Relaxed point defects in K2CaCu2Ge2Se6 (C2)

Each is one defect in a periodic cell, named by the atoms that it adds and removes. Nearby atoms may have rearranged, and its site needn't be the most stable one. Unless it was free, the lattice is the bulk crystal's, which may come from another functional.

K in place of one Cu atom (Ca4Cu7Ge8K9Se24, charge -2), relaxed in r2SCAN:
52
Lattice="0 11.9283 0 -5.7449 5.9642 8.6772 8.0209 5.9642 8.6503" pbc="T T T"
K -0.073 7.95 0.653
Ge 0.07 11.915 1.276
Se 1.063 2.08 1.733
Se 1.239 5.595 2.106
Se 1.402 10.238 2.221
K -1.208 9.791 4.349
K -1.097 13.973 4.279
K 2.441 3.666 4.4
K 2.211 7.866 4.395
Se 3.411 5.832 6.724
Se -3.457 5.91 6.725
Se 3.468 9.911 6.72
Se -3.412 9.907 6.834
Se 0.029 11.861 6.765
Se 3.571 13.74 6.773
Se 0.008 15.868 6.775
Se 0.049 7.92 6.86
Se -3.251 13.902 6.852
Cu -2.265 7.894 7.297
Cu 4.491 7.875 7.287
Cu 1.253 13.867 7.267
Ge 1.153 5.908 7.466
Ge -2.229 11.845 7.52
Ge 4.937 11.769 7.533
Ca 7.791 10.022 8.512
Ca 4.475 15.75 8.692
Ca -2.252 15.958 8.727
Ca 1.363 10.04 8.756
Ge -2.328 11.748 9.942
Ge 4.086 11.882 9.943
Ge 1.133 17.873 9.884
Cu -2.355 7.902 10.047
Cu 4.71 7.925 10.104
Cu 0.985 13.842 10.223
Se 2.365 7.864 10.531
Se -1.061 9.831 10.509
Se 2.188 15.859 10.54
Se 5.681 10.005 10.632
Se -1.367 13.826 10.58
Se 5.796 17.782 10.592
Se -1.13 17.869 10.63
Se 5.262 13.831 10.777
Se 1.874 11.855 11.138
K -0.181 15.7 12.942
K 0.008 19.893 12.938
K 3.517 9.889 12.985
K 3.187 14.111 13.153
Se 1.534 17.663 14.645
Cu 2.456 19.706 15.115
Se 1.065 13.734 15.545
Se 1.183 21.731 15.452
Ge 2.312 11.803 16.172

K in place of one Cu atom (Ca4Cu7Ge8K9Se24, charge -1, atomic moments summing to 0.7 μB), relaxed in r2SCAN:
52
Lattice="0 11.9283 0 -5.7449 5.9642 8.6772 8.0209 5.9642 8.6503" pbc="T T T"
K -0.012 7.963 0.669
Ge 0.092 11.894 1.301
Se 1.119 2.033 1.799
Se 1.281 5.61 2.094
Se 1.433 10.227 2.243
K -1.086 13.944 4.298
K 2.391 3.706 4.4
K 2.22 7.835 4.36
K -1.155 9.791 4.35
Se 3.39 5.846 6.73
Se -3.472 5.89 6.739
Se -3.451 9.92 6.747
Se 3.368 9.866 6.693
Se -0.009 11.848 6.732
Se -0.012 7.867 6.814
Se 3.407 13.845 6.828
Se -3.284 13.903 6.829
Se -0.069 15.907 6.756
Cu -2.328 7.906 7.282
Cu 4.485 7.881 7.289
Cu 1.085 13.895 7.277
Ge 4.675 11.835 7.402
Ge 1.131 5.895 7.471
Ge -2.259 11.84 7.489
Ca 7.969 9.916 8.594
Ca 1.222 9.885 8.655
Ca 4.481 15.826 8.721
Ca -2.249 15.943 8.758
Ge -2.29 11.753 9.92
Ge 4.37 11.897 9.887
Ge 1.142 17.858 9.895
Cu -2.299 7.904 10.089
Cu 4.696 7.92 10.086
Cu 1.077 13.872 10.147
Se 2.355 7.859 10.54
Se -1.03 9.849 10.546
Se 5.743 9.989 10.592
Se -1.258 13.797 10.573
Se 2.237 15.892 10.618
Se 5.816 17.802 10.622
Se 2.091 11.814 10.739
Se -1.106 17.854 10.666
Se 5.347 13.872 10.772
K 3.493 9.912 12.937
K -0.121 15.722 13.003
K -0.022 19.877 12.99
K 3.196 13.94 13.112
Se 1.37 17.735 15.079
Cu 2.418 19.788 15.185
Se 1.134 21.79 15.436
Se 1.07 13.753 15.57
Ge 2.309 11.813 16.193

K in place of one Ge atom (Ca4Cu8Ge7K9Se24, charge +1), relaxed in r2SCAN:
52
Lattice="0 11.9283 0 -5.7449 5.9642 8.6772 8.0209 5.9642 8.6503" pbc="T T T"
Cu 0.001 7.705 1.447
Se 1.257 2.404 1.908
Se 1.124 5.655 1.9
Se 1.118 9.612 1.923
K -1.329 9.814 4.133
K 2.081 11.909 4.062
K -1.193 14.06 4.197
K 2.161 7.758 4.341
K 2.458 4.028 4.44
Se 3.303 10.004 6.51
Se -3.558 9.969 6.609
Se -0.102 11.845 6.621
Se 3.391 13.866 6.699
Se 3.301 5.93 6.826
Se -0.211 7.833 6.803
Se -3.49 13.866 6.772
Se -0.13 15.86 6.775
Cu 4.388 7.995 7.124
Cu 1.065 13.854 7.17
Se -3.824 5.993 7.286
Ge 4.527 11.886 7.345
Cu -2.517 7.97 7.377
Ge -2.371 11.871 7.369
Ge 1.001 5.893 7.474
Ca 1.144 9.825 8.552
Ca 4.574 15.842 8.679
Ca -2.42 15.827 8.776
Cu 4.707 7.617 9.761
Ge -2.318 11.806 9.81
Ge 4.463 11.776 9.765
Ge 1.146 17.823 9.887
Se 6.44 17.933 9.942
Cu 1.075 13.837 10.086
Cu -2.278 8.022 10.226
Se 5.605 9.806 10.4
Se 2.43 7.804 10.467
Se 2.222 11.806 10.536
Se 5.687 13.662 10.51
Se -0.997 9.992 10.576
Se -1.232 13.771 10.578
Se 2.277 15.83 10.563
Se -1.124 17.911 10.681
K 3.364 13.752 13.041
K 0.025 15.745 12.955
K 0.168 19.969 12.959
K 3.436 9.963 13.095
Se 1.055 17.865 15.327
Se 0.958 13.799 15.373
Se 1.035 21.854 15.461
Cu 2.221 19.856 15.951
Ge 1.862 11.908 16.481
Ca 2.155 15.79 17.151

K in place of one Ge atom (Ca4Cu8Ge7K9Se24, charge -1), loosely relaxed in r2SCAN:
52
Lattice="0 11.9283 0 -5.7449 5.9642 8.6772 8.0209 5.9642 8.6503" pbc="T T T"
Cu -0.045 7.928 1.345
Se 1.029 1.806 1.688
Se 0.972 10.005 1.682
Se 1.128 5.9 1.806
K 2.111 3.898 4.139
K -1.415 9.919 4.053
K 2.202 11.825 4.1
K -1.326 13.843 4.115
K 2.126 7.92 4.166
Se 3.295 5.882 6.561
Se 3.376 9.886 6.612
Se -0.065 11.825 6.587
Se 3.4 13.805 6.589
Se -0.082 7.851 6.707
Se -3.494 9.927 6.676
Se -3.493 13.836 6.743
Se -0.141 15.858 6.699
Cu 1.076 13.868 7.056
Se -3.669 5.968 7.216
Cu 4.544 7.844 7.175
Cu -2.375 7.906 7.325
Ge 4.556 11.842 7.349
Ge 1.065 5.874 7.394
Ge -2.339 11.873 7.361
Ca 4.564 15.859 8.505
Ca 1.098 9.842 8.578
Ca 7.974 9.821 8.617
Ge 7.945 17.861 8.622
Ca -2.394 15.845 8.738
Ge -2.329 11.849 9.798
Ge 4.484 11.862 9.79
Ge 1.151 17.822 9.849
Cu 4.604 7.886 9.916
Cu -2.384 7.874 10.082
Cu 1.139 13.884 10.111
Se 5.859 17.865 10.118
Se 2.294 7.879 10.485
Se -1.169 9.892 10.505
Se 5.65 9.95 10.531
Se 2.228 11.823 10.545
Se -1.185 13.801 10.547
Se 5.628 13.807 10.466
Se 2.341 15.87 10.543
Se -1.079 17.839 10.697
K 0.158 15.603 13.087
K 0.146 20.122 13.063
K 3.455 10.027 13.184
K 3.358 13.707 13.174
Se 1.079 17.816 15.325
Se 1.126 13.694 15.696
Se 1.244 21.945 15.684
Cu 2.196 19.835 15.946

K in place of one Ge atom (Ca4Cu8Ge7K9Se24, charge -3), loosely relaxed in r2SCAN:
52
Lattice="0 11.9283 0 -5.7449 5.9642 8.6772 8.0209 5.9642 8.6503" pbc="T T T"
Cu 0.035 7.877 1.407
Se 1.134 5.82 1.786
Se 1.148 1.928 1.92
Se 1.057 9.873 1.968
K -1.368 9.908 4.082
K 2.157 11.843 4.133
K -1.265 13.852 4.107
K 2.187 3.956 4.217
K 2.211 7.831 4.182
Se 3.341 9.93 6.612
Se -0.089 11.848 6.607
Se 3.335 5.885 6.652
Se -0.001 7.871 6.731
Se -3.488 9.904 6.698
Se -3.498 13.834 6.741
Se 3.407 13.841 6.681
Se -0.141 15.857 6.729
Se -3.559 5.929 6.813
Cu 1.077 13.883 7.098
Cu 4.527 7.898 7.172
Cu -2.326 7.879 7.252
Ge 1.082 5.861 7.42
Ge -2.367 11.869 7.385
Ge 4.567 11.854 7.367
Ca 1.105 9.883 8.571
Ca 4.713 15.959 8.64
Ca 8.005 9.639 8.656
Ca -2.599 15.941 8.726
Ge -2.323 11.876 9.815
Ge 4.53 11.852 9.8
Ge 1.098 17.798 9.868
Cu 4.445 7.85 10.043
Cu -2.318 8.014 10.114
Cu 1.12 13.863 10.071
Se 5.687 17.875 10.426
Se 2.136 7.911 10.504
Se 5.62 9.88 10.484
Se 2.258 11.832 10.529
Se 5.704 13.778 10.478
Se -1.199 13.875 10.45
Se 2.309 15.842 10.528
Se -1.063 9.994 10.553
Se -1.153 17.85 10.648
K 0.081 15.647 13.014
K 3.408 9.957 13.1
K 3.368 13.78 13.085
K 0.052 19.993 13.058
Se 1.091 17.766 15.358
Se 1.16 21.877 15.449
Se 1.092 13.747 15.454
Cu 2.18 19.824 15.89
Ge 2.206 11.874 16.948

K in place of one Ge atom (Ca4Cu8Ge7K9Se24, charge +2, atomic moments summing to 0.8 μB), relaxed in r2SCAN:
52
Lattice="0 11.9283 0 -5.7449 5.9642 8.6772 8.0209 5.9642 8.6503" pbc="T T T"
Cu -0.007 7.627 1.429
Se 1.244 2.495 1.91
Se 1.17 5.606 1.923
Se 1.043 9.59 1.882
K 2.056 11.911 4.06
K -1.329 9.769 4.184
K -1.215 14.076 4.241
K 2.158 7.754 4.348
K 2.491 4.04 4.492
Se 3.309 9.998 6.492
Se -3.556 9.969 6.616
Se -0.102 11.852 6.621
Se 3.386 13.857 6.712
Se -0.197 7.83 6.797
Se -3.494 13.864 6.778
Se -0.125 15.865 6.784
Se 3.32 5.943 6.884
Cu 4.41 8.006 7.144
Cu 1.06 13.86 7.185
Se -3.804 6.006 7.287
Ge 4.524 11.877 7.334
Cu -2.5 7.981 7.378
Ge -2.369 11.872 7.364
Ge 1.002 5.898 7.48
Ca 1.148 9.829 8.532
Ca 4.574 15.807 8.693
Ca -2.422 15.822 8.762
Cu 4.695 7.589 9.739
Ge 4.435 11.74 9.749
Ge -2.286 11.804 9.799
Ge 1.132 17.829 9.886
Se 6.533 17.977 9.946
Cu 1.069 13.856 10.018
Cu -2.313 8.036 10.207
Se 5.603 9.763 10.385
Se 2.433 7.807 10.472
Se 2.204 11.814 10.518
Se 5.682 13.606 10.526
Se -0.996 9.971 10.569
Se -1.231 13.78 10.584
Se 2.259 15.84 10.568
Se -1.145 17.932 10.686
K 3.353 13.754 13.036
K 0.03 15.764 12.957
K 0.174 19.988 12.969
K 3.431 9.972 13.097
Se 1.047 17.88 15.313
Se 0.969 13.809 15.37
Se 1.033 21.857 15.479
Cu 2.22 19.857 15.96
Ge 1.889 11.916 16.447
Ca 2.139 15.829 17.108

K in place of one Ge atom (Ca4Cu8Ge7K9Se24, charge -2, atomic moments summing to 0.7 μB), loosely relaxed in r2SCAN:
52
Lattice="0 11.9283 0 -5.7449 5.9642 8.6772 8.0209 5.9642 8.6503" pbc="T T T"
Cu -0.027 7.908 1.347
Se 1.072 1.867 1.791
Se 1.13 5.873 1.791
Se 1.006 9.946 1.807
K -1.402 9.91 4.063
K 2.198 11.84 4.111
K -1.324 13.837 4.11
K 2.132 3.912 4.154
K 2.153 7.888 4.158
Se 3.309 5.873 6.576
Se 3.349 9.91 6.609
Se -0.064 11.83 6.594
Se 3.413 13.824 6.611
Se -0.032 7.867 6.703
Se -3.493 9.932 6.674
Se -0.14 15.85 6.714
Se -3.508 13.828 6.752
Se -3.588 5.982 7.096
Cu 1.088 13.868 7.057
Cu 4.518 7.868 7.166
Cu -2.338 7.927 7.286
Ge 1.074 5.869 7.39
Ge 4.555 11.846 7.355
Ge -2.341 11.875 7.363
Ca 4.63 15.893 8.522
Ge 7.931 5.939 8.616
Ca 7.985 9.754 8.624
Ca 1.099 9.851 8.578
Ca -2.467 15.884 8.739
Ge -2.326 11.856 9.797
Ge 4.497 11.858 9.794
Ge 1.138 17.809 9.845
Cu 4.534 7.89 9.937
Cu -2.359 7.89 10.081
Cu 1.135 13.875 10.092
Se 5.773 17.874 10.227
Se 2.228 7.889 10.494
Se -1.143 9.915 10.504
Se 5.642 9.93 10.519
Se 2.238 11.824 10.543
Se -1.186 13.82 10.519
Se 5.647 13.8 10.462
Se 2.338 15.857 10.528
Se -1.089 17.83 10.693
K 0.132 15.609 13.069
K 0.128 20.096 13.065
K 3.473 10.038 13.193
K 3.349 13.719 13.178
Se 1.076 17.772 15.329
Se 1.092 13.739 15.614
Se 1.216 21.898 15.59
Cu 2.167 19.805 15.914

K in place of one Se atom (Ca4Cu8Ge8K9Se23, charge +1), relaxed in r2SCAN:
52
Lattice="0 11.9283 0 -5.7449 5.9642 8.6772 8.0209 5.9642 8.6503" pbc="T T T"
Ge 0.03 11.883 1.206
Cu 0.045 7.93 1.374
Se 1.245 5.951 1.843
Se 1.197 1.921 1.923
Se 1.254 9.925 1.898
K 2.424 11.879 4.223
K 2.274 4.045 4.347
K -1.201 9.671 4.329
K -1.177 14.019 4.301
K 2.357 7.772 4.361
Se -3.469 5.763 6.637
Se 3.495 9.894 6.636
Se 0.02 11.781 6.627
Se -3.457 13.676 6.625
Se 3.514 13.834 6.661
Se 0.096 7.769 6.787
Se 0.031 15.822 6.774
Se 3.389 5.858 6.859
Se -3.399 9.748 7.009
Cu -2.201 7.67 7.079
Cu 1.187 13.802 7.171
Cu 4.584 7.855 7.283
Ge -2.226 11.82 7.431
Ge 4.643 11.857 7.379
Ge 1.141 5.818 7.74
Ca -2.349 15.657 8.457
Ca 1.199 9.79 8.632
Ca 7.931 9.924 8.677
Ca 4.587 15.858 8.701
Cu -2.85 8.891 9.241
Ge 4.573 11.845 9.805
Ge -2.208 11.958 9.858
Cu 4.598 7.81 10.035
Cu 1.247 13.91 10.073
Ge 0.826 17.755 10.21
Se 2.286 7.798 10.481
Se -1.157 9.941 10.543
Se 5.697 9.885 10.518
Se 2.307 11.842 10.508
Se 5.752 13.784 10.495
Se -1.09 13.947 10.519
Se 2.393 15.893 10.604
Se 5.827 17.794 10.655
K 3.382 9.776 12.885
K 0.162 20.017 12.943
K 3.45 13.849 12.951
K 0.221 15.662 13.009
Se 1.148 17.814 15.302
Se 1.173 13.81 15.48
Se 1.147 21.817 15.476
Cu 2.293 19.808 15.926
Ge 2.319 11.844 16.115

K in place of one Se atom (Ca4Cu8Ge8K9Se23, charge +3), relaxed in r2SCAN:
52
Lattice="0 11.9283 0 -5.7449 5.9642 8.6772 8.0209 5.9642 8.6503" pbc="T T T"
Ge 0.011 11.904 1.216
Cu 0.029 7.939 1.39
Se 1.179 1.924 1.94
Se 1.225 5.967 1.859
Se 1.183 9.946 1.953
K 2.233 4 4.297
K 2.361 7.814 4.312
K -1.287 9.72 4.325
K 2.319 11.867 4.299
K -1.204 13.963 4.291
Se -0.014 11.784 6.635
Se -3.506 13.595 6.563
Se -3.441 5.769 6.71
Se 3.451 9.876 6.689
Se 3.472 13.821 6.693
Se 3.435 5.819 6.822
Se 0.079 7.824 6.789
Se -0.052 15.784 6.82
Se -3.415 9.737 7.034
Cu -2.208 7.69 7.11
Cu 4.59 7.853 7.23
Cu 1.158 13.787 7.2
Ge 1.106 5.815 7.384
Ge -2.251 11.806 7.446
Ge 4.614 11.842 7.402
Ca -2.554 15.542 8.464
Ca 1.155 9.9 8.644
Ca 4.695 15.761 8.645
Ca 7.908 9.938 8.686
Cu -2.868 8.91 9.268
Ge 4.555 11.863 9.828
Ge 1.617 17.776 9.755
Ge -2.234 11.975 9.868
Cu 4.711 7.87 10.039
Cu 1.223 13.88 10
Se 2.367 7.866 10.54
Se 5.738 13.786 10.534
Se -1.093 13.974 10.5
Se 5.701 9.928 10.58
Se -1.169 9.964 10.559
Se 2.3 11.859 10.574
Se 5.782 17.775 10.603
Se 2.436 15.828 10.653
K 3.45 9.827 12.979
K 3.487 13.8 13.044
K 0.119 20.107 13.013
K 0.178 15.609 13.064
Se 1.099 17.812 15.297
Se 1.168 13.804 15.487
Se 1.204 21.815 15.475
Cu 2.281 19.772 15.959
Ge 2.332 11.854 16.138

K in place of one Se atom (Ca4Cu8Ge8K9Se23, charge -1), loosely relaxed in r2SCAN:
52
Lattice="0 11.9283 0 -5.7449 5.9642 8.6772 8.0209 5.9642 8.6503" pbc="T T T"
Ca -0.035 3.897 0.184
Ge -0.027 11.233 1.528
Se 1.13 1.918 1.937
Se 1.317 5.865 1.935
K -1.637 9.585 4.168
K 2.229 11.865 4.244
K -1.261 13.962 4.195
K 2.371 3.895 4.263
K 2.184 7.916 4.304
Se -0.093 11.772 6.56
Se -0.029 15.824 6.646
Se 3.366 5.93 6.659
Se -0.075 7.799 6.749
Se 3.462 9.971 6.694
Se 3.44 13.831 6.697
Se -3.568 5.828 6.84
Se -3.566 9.857 6.784
Se -3.545 13.755 6.984
Cu 1.11 13.776 7.121
Cu -2.397 7.848 7.269
Cu 4.523 7.923 7.293
Ge 1.116 5.852 7.421
Ge -2.314 11.77 7.448
Ge 4.584 11.924 7.693
Ca 4.726 15.93 8.543
Ca 1.181 9.827 8.553
Ca -2.202 15.834 8.57
Cu -4.861 13.454 8.948
Se 7.063 14.681 9.753
Ge -2.186 11.74 9.882
Ge 1.181 17.709 9.863
Cu 4.571 7.965 10.046
Cu 1.099 13.799 10.132
Cu -2.331 7.852 10.153
Ge 4.548 12.224 10.198
Se 2.244 7.806 10.477
Se -1.008 9.803 10.535
Se 2.139 11.72 10.519
Se 2.375 15.746 10.515
Se 5.628 10.013 10.556
Se -1.229 13.83 10.55
Se -1.118 17.724 10.626
Se 5.621 17.848 10.612
K 3.438 9.736 12.977
K 0.082 19.825 12.976
K 3.086 13.541 13.095
K 0.179 15.737 13.1
Se 0.956 22.192 14.972
Se 1.057 17.869 15.45
Se 1.128 13.862 15.702
Cu 1.443 20.154 16.021
Ge 2.187 11.799 16.387

K in place of one Se atom (Ca4Cu8Ge8K9Se23, charge -3), loosely relaxed in r2SCAN:
52
Lattice="0 11.9283 0 -5.7449 5.9642 8.6772 8.0209 5.9642 8.6503" pbc="T T T"
Ca 0.009 3.825 0.158
Cu 0.612 7.479 0.66
Ge -0.044 11.087 1.511
Se 1.159 1.798 1.933
Se 1.365 5.717 1.919
K 2.451 3.841 4.204
K 2.148 7.851 4.205
K -1.169 13.889 4.227
K 2.334 11.828 4.28
K -1.536 9.809 4.369
Se 3.33 5.9 6.617
Se 0.178 11.725 6.574
Se -0.031 15.817 6.632
Se 3.506 9.897 6.685
Se 3.525 13.851 6.691
Se -3.538 5.844 6.821
Se -0.067 7.812 6.761
Se -3.651 9.739 6.789
Ge -2.501 12.038 6.856
Cu 1.174 13.803 7.02
Cu -2.379 7.845 7.281
Cu 4.544 7.849 7.275
Ge 1.091 5.852 7.407
Se -3.99 14.221 7.4
Ge 4.603 11.894 7.686
Ca 1.201 9.896 8.547
Ca 4.689 15.973 8.535
Ca -2.178 15.92 8.632
Ge -2.256 11.79 9.438
Se 6.73 14.633 9.94
Ge 1.199 17.713 9.859
Cu 4.618 7.95 10.04
Cu -2.319 7.892 10.075
Ge 4.569 12.159 10.222
Cu 1.08 13.752 10.199
Se 2.299 7.808 10.45
Se -1.061 9.875 10.364
Se -1.266 13.807 10.483
Se 2.363 15.726 10.506
Se 5.678 9.962 10.601
Se 2.146 11.692 10.648
Se 5.656 17.852 10.623
Se -1.073 17.782 10.677
K 0.131 19.896 12.924
K 3.477 9.719 13.094
K 3.221 13.65 13.118
K 0.186 15.668 13.103
Se 0.88 22.181 14.997
Se 1.058 17.868 15.448
Se 1.127 13.781 15.703
Cu 1.529 20.176 16.092
Ge 2.221 11.719 16.372

K in place of one Se atom (Ca4Cu8Ge8K9Se23, charge +2, atomic moments summing to 0.6 μB), relaxed in r2SCAN:
52
Lattice="0 11.9283 0 -5.7449 5.9642 8.6772 8.0209 5.9642 8.6503" pbc="T T T"
Ge 0.032 11.883 1.197
Cu 0.03 7.929 1.365
Se 1.19 1.912 1.929
Se 1.227 5.957 1.853
Se 1.22 9.924 1.912
K 2.246 4.019 4.322
K 2.347 7.79 4.337
K -1.244 9.691 4.339
K 2.346 11.853 4.276
K -1.191 13.992 4.307
Se 0.004 11.789 6.643
Se -3.478 13.64 6.601
Se -3.451 5.762 6.663
Se 3.476 9.876 6.672
Se 3.495 13.817 6.665
Se 3.414 5.84 6.802
Se 0.094 7.795 6.795
Se 0.001 15.816 6.794
Se -3.404 9.738 7.027
Cu -2.198 7.674 7.101
Cu 4.595 7.837 7.25
Cu 1.176 13.807 7.195
Ge -2.239 11.812 7.445
Ge 4.631 11.844 7.386
Ge 1.148 5.822 7.592
Ca -2.427 15.61 8.453
Ca 1.173 9.835 8.644
Ca 7.92 9.926 8.685
Ca 4.614 15.831 8.651
Cu -2.855 8.899 9.259
Ge 4.556 11.864 9.809
Ge -2.228 11.965 9.868
Cu 4.707 7.851 10.029
Cu 1.233 13.901 10.059
Ge 1.112 17.782 10.063
Se 2.375 7.835 10.495
Se 2.301 11.851 10.54
Se 5.737 13.798 10.494
Se -1.098 13.961 10.515
Se 5.701 9.925 10.565
Se -1.166 9.955 10.557
Se 2.417 15.855 10.634
Se 5.815 17.779 10.629
K 3.401 9.799 12.934
K 3.472 13.826 12.992
K 0.202 15.643 13.029
K 0.154 20.043 12.956
Se 1.127 17.811 15.304
Se 1.178 13.808 15.481
Se 1.161 21.823 15.459
Cu 2.28 19.801 15.923
Ge 2.33 11.843 16.112

Ca in place of one K atom (Ca5Cu8Ge8K7Se24, charge +1), relaxed in r2SCAN:
52
Lattice="0 11.9283 0 -5.7449 5.9642 8.6772 8.0209 5.9642 8.6503" pbc="T T T"
Ca 0.016 3.906 0.071
Ge -0.015 11.843 1.34
Cu 0.005 7.902 1.387
Se 1.231 5.921 1.874
Se 1.192 9.886 1.912
Se 1.077 1.885 2.13
K 2.436 3.931 4.328
K 2.366 7.957 4.309
K -1.151 9.61 4.332
Ca -1.154 13.854 4.333
Se -0.061 11.877 6.42
Se -3.385 13.82 6.537
Se -0.045 15.844 6.587
Se 3.425 5.886 6.742
Se -3.493 9.885 6.745
Se 3.441 9.947 6.718
Se -3.528 5.918 6.791
Se 0.007 7.849 6.751
Se 3.481 13.837 6.863
Cu 1.132 13.846 7.102
Cu -2.305 7.9 7.275
Cu 4.522 7.917 7.295
Ge -2.291 11.846 7.315
Ge 1.135 5.869 7.389
Ge 4.639 11.849 7.485
Ca 1.155 9.908 8.572
Ca -2.316 15.833 8.589
Ca 4.572 15.874 8.742
Ge -2.272 11.879 9.756
Ge 1.08 17.81 9.82
Ge 4.588 11.827 9.914
Cu 1.199 13.866 10.003
Cu -2.345 7.901 10.15
Cu 4.59 7.875 10.21
Se -1.123 13.833 10.427
Se 2.241 7.861 10.457
Se -1.135 9.913 10.462
Se 2.3 11.844 10.573
Se 5.714 13.805 10.565
Se 2.273 15.901 10.58
Se -1.176 17.804 10.587
Se 5.768 9.874 10.716
Se 5.778 17.837 10.893
K 3.283 9.893 12.987
K 3.362 13.917 13
K -0.011 15.778 12.994
K -0.016 19.858 12.994
Se 1.151 17.81 15.405
Se 1.105 21.855 15.518
Se 1.1 13.841 15.559
Cu 2.31 19.843 15.839
Ge 2.25 11.887 16.227

Ca in place of one Cu atom (Ca5Cu7Ge8K8Se24, charge +1), relaxed in r2SCAN:
52
Lattice="0 11.9283 0 -5.7449 5.9642 8.6772 8.0209 5.9642 8.6503" pbc="T T T"
Ca 0.011 3.792 0.017
Ca 0.024 7.903 0.576
Ge 0.03 11.893 1.264
Se 1.145 1.929 1.939
Se 1.236 5.756 1.99
Se 1.263 10.021 2.019
K 2.335 3.828 4.375
K 2.271 7.914 4.351
K -1.153 9.805 4.351
K -1.161 13.951 4.356
Se -3.45 5.885 6.736
Se 3.398 5.904 6.729
Se -3.486 9.924 6.742
Se 3.423 9.911 6.736
Se -0.023 11.854 6.704
Se -0.009 7.87 6.799
Se 3.436 13.85 6.806
Se -0.009 15.894 6.759
Se -3.412 13.852 6.903
Cu -2.327 7.918 7.266
Cu 4.556 7.902 7.3
Cu 1.112 13.869 7.275
Ge 1.142 5.915 7.484
Ge -2.262 11.812 7.48
Ge 4.536 11.87 7.463
Ca 1.161 9.863 8.658
Ca -2.197 15.938 8.73
Ca 4.463 15.905 8.718
Ge -2.263 11.799 9.9
Ge 4.502 11.867 9.883
Ge 1.13 17.859 9.912
Cu -2.293 7.903 10.104
Cu 4.618 7.907 10.102
Cu 1.137 13.889 10.082
Se 2.299 7.876 10.592
Se -1.078 9.88 10.588
Se 5.739 9.951 10.57
Se 2.244 11.848 10.604
Se -1.185 13.804 10.561
Se 5.573 13.849 10.608
Se 2.26 15.904 10.637
Se 5.781 17.825 10.63
Se -1.118 17.845 10.682
K 3.449 9.92 12.952
K 3.359 13.924 13.025
K -0.05 15.743 13.01
K -0.083 19.9 12.991
Cu 2.313 19.716 15.198
Se 1.104 17.747 15.442
Se 1.119 13.746 15.454
Se 1.142 21.744 15.567
Ge 2.333 11.837 16.166

Ca in place of one Cu atom (Ca5Cu7Ge8K8Se24, charge -1), loosely relaxed in r2SCAN:
52
Lattice="0 11.9283 0 -5.7449 5.9642 8.6772 8.0209 5.9642 8.6503" pbc="T T T"
Ca 0.141 7.803 0.69
Ge 0.051 11.854 1.228
Se 1.172 1.884 1.927
Se 1.404 5.702 1.957
Se 1.253 10.031 2.132
K 2.405 3.78 4.336
K 2.368 7.855 4.324
K -1.133 13.844 4.45
K -1.136 9.84 4.452
Se -3.452 5.821 6.693
Se 3.42 5.866 6.742
Se 3.509 9.872 6.747
Se 0.364 11.735 6.709
Se 0.04 7.804 6.776
Se 3.576 13.86 6.797
Se 0.017 15.815 6.777
Se -3.418 9.7 6.852
Ge -2.236 11.924 6.922
Cu 1.235 13.835 7.208
Se -3.889 14.189 7.158
Cu -2.256 7.739 7.279
Cu 4.611 7.856 7.292
Ge 1.154 5.856 7.465
Ge 4.586 11.85 7.5
Ca 1.193 9.847 8.646
Ca -5.601 9.823 8.717
Ca -2.266 15.905 8.731
Ca 4.528 15.885 8.714
Ge -2.184 11.81 9.483
Ge 4.521 11.846 9.926
Ge 1.164 17.812 9.891
Cu -2.254 7.91 10.023
Cu 4.687 7.903 10.094
Cu 1.155 13.848 10.096
Se -1.063 9.906 10.475
Se -1.169 13.776 10.493
Se 2.358 7.831 10.552
Se 5.799 9.939 10.6
Se 5.607 13.841 10.632
Se 2.309 15.866 10.634
Se 5.809 17.798 10.63
Se 2.279 11.818 10.677
Se -1.092 17.828 10.652
K -0.049 19.912 12.854
K 3.482 9.808 12.985
K 0.005 15.763 13.006
K 3.396 13.911 13.074
Se 0.803 22.186 15.192
Cu 1.84 20.162 15.365
Se 1.173 13.904 15.538
Se 1.147 17.918 15.547
Ge 2.312 11.889 16.096

Ca in place of one Cu atom (Ca5Cu7Ge8K8Se24, charge -3), loosely relaxed in r2SCAN:
52
Lattice="0 11.9283 0 -5.7449 5.9642 8.6772 8.0209 5.9642 8.6503" pbc="T T T"
Ca -0.036 7.965 0.578
Ge -0.026 11.891 1.276
Se 1.02 1.985 1.835
Se 0.903 5.759 1.891
Se 1.258 10.068 2.067
K 2.329 3.8 4.234
K 2.293 7.83 4.257
K -1.183 9.845 4.443
K -1.243 13.865 4.414
Se 3.398 5.833 6.691
Se -3.456 6.033 6.741
Se 3.459 9.906 6.663
Se 3.509 13.766 6.698
Se 0.007 15.919 6.669
Se 0.069 7.921 6.761
Se -3.4 10.021 6.908
Se -0.073 11.921 6.883
Se -3.365 13.899 7.124
Cu 4.485 7.876 7.245
Cu 1.194 13.908 7.279
Ge 1.139 5.928 7.442
Cu -2.222 8.033 7.422
Ge 4.914 11.795 7.421
Ge -2.237 11.85 8.033
Ca 7.851 9.977 8.511
Ca 4.446 15.74 8.612
Ca 1.32 10.073 8.721
Ca -2.224 16.072 8.662
Ge 4.154 11.822 9.895
Ge 1.138 17.881 9.886
Cu -2.447 7.636 10.054
Cu 4.654 7.857 10.114
Se -1.076 9.49 10.191
Cu 1.209 13.931 10.231
Se -1.123 14.138 10.303
Se 2.342 7.9 10.505
Se 5.666 9.912 10.608
Ge -2.191 11.79 10.606
Se 5.462 13.824 10.616
Se 2.357 15.975 10.585
Se 5.718 17.726 10.592
Se -1.09 17.757 10.725
Se 1.955 11.902 11.181
K -0.121 15.542 12.914
K -0.033 19.982 12.878
K 3.55 9.904 13.047
K 3.36 14.184 13.134
Se 1.432 17.618 14.564
Cu 2.453 19.559 15.105
Se 1.061 13.705 15.481
Se 1.226 21.647 15.561
Ge 2.317 11.818 16.173
